Relaxed crystal structures

PbAu2O4 (I41/a), relaxed in r2SCAN+rVV10:
{"group": "I4_1/a", "origin": 2, "cell": {"a": 6.216, "c": 10.213}, "sites": [["Pb", "4a", 0, 0.25, 0.125], ["Au", "8d", 0, 0, 0.5], ["O", "16f", 0.1478, 0.0289, 0.3266]]}

CaAu2O4 (I41/a), relaxed in r2SCAN+rVV10:
{"group": "I4_1/a", "origin": 2, "cell": {"a": 5.973, "c": 10.039}, "sites": [["Ca", "4a", 0, 0.25, 0.125], ["Au", "8d", 0, 0, 0.5], ["O", "16f", 0.1553, 0.0464, 0.3249]]}

PdAu2O4 (I41/a), relaxed in r2SCAN+rVV10:
{"group": "I4_1/a", "origin": 2, "cell": {"a": 11.947, "c": 3.024}, "sites": [["Pd", "4b", 0, 0.25, 0.625], ["Au", "8c", 0, 0, 0], ["O", "16f", 0.0605, 0.0937, 0.5169]]}

MgAu2O4 (I41/a), relaxed in r2SCAN+rVV10:
{"group": "I4_1/a", "origin": 2, "cell": {"a": 11.996, "c": 3.052}, "sites": [["Mg", "4b", 0, 0.25, 0.625], ["Au", "8c", 0, 0, 0], ["O", "16f", 0.0492, 0.0974, 0.4923]]}

MgAu2O4 (I41/a), relaxed in r2SCAN+rVV10:
{"group": "I4_1/a", "origin": 2, "cell": {"a": 11.994, "c": 2.939}, "sites": [["Mg", "4a", 0, 0.25, 0.125], ["Au", "8c", 0, 0, 0], ["O", "16f", 0.041, 0.1065, 0.4909]]}

AuAlO2 (I41/a), relaxed in r2SCAN+rVV10:
{"group": "I4_1/a", "origin": 2, "cell": {"a": 5.488, "c": 14.186}, "sites": [["Al", "8e", 0, 0.25, 0.0001], ["Au", "8d", 0, 0, 0.5], ["O", "16f", 0.158, -0.0001, 0.0593]]}

AuO (I41/a), relaxed in r2SCAN+rVV10:
{"group": "I4_1/a", "origin": 2, "cell": {"a": 6.367, "c": 12.13}, "sites": [["Au", "8e", 0, 0.25, -0.0038], ["Au", "8d", 0, 0, 0.5], ["O", "16f", 0.1913, 0.0008, 0.0157]]}

AgAuO2 (I41/amd), relaxed in r2SCAN+rVV10:
{"group": "I4_1/amd", "origin": 2, "cell": {"a": 6.415, "c": 12.029}, "sites": [["Ag", "8c", 0, 0, 0], ["Au", "8e", 0, 0.25, 0.2474], ["O", "16f", 0.3121, 0, 0]]}

AuGaO2 (I41/a), relaxed in r2SCAN+rVV10:
{"group": "I4_1/a", "origin": 2, "cell": {"a": 5.659, "c": 13.74}, "sites": [["Ga", "8e", 0, 0.25, -0.0028], ["Au", "8d", 0, 0, 0.5], ["O", "16f", 0.168, 0.0042, 0.0607]]}
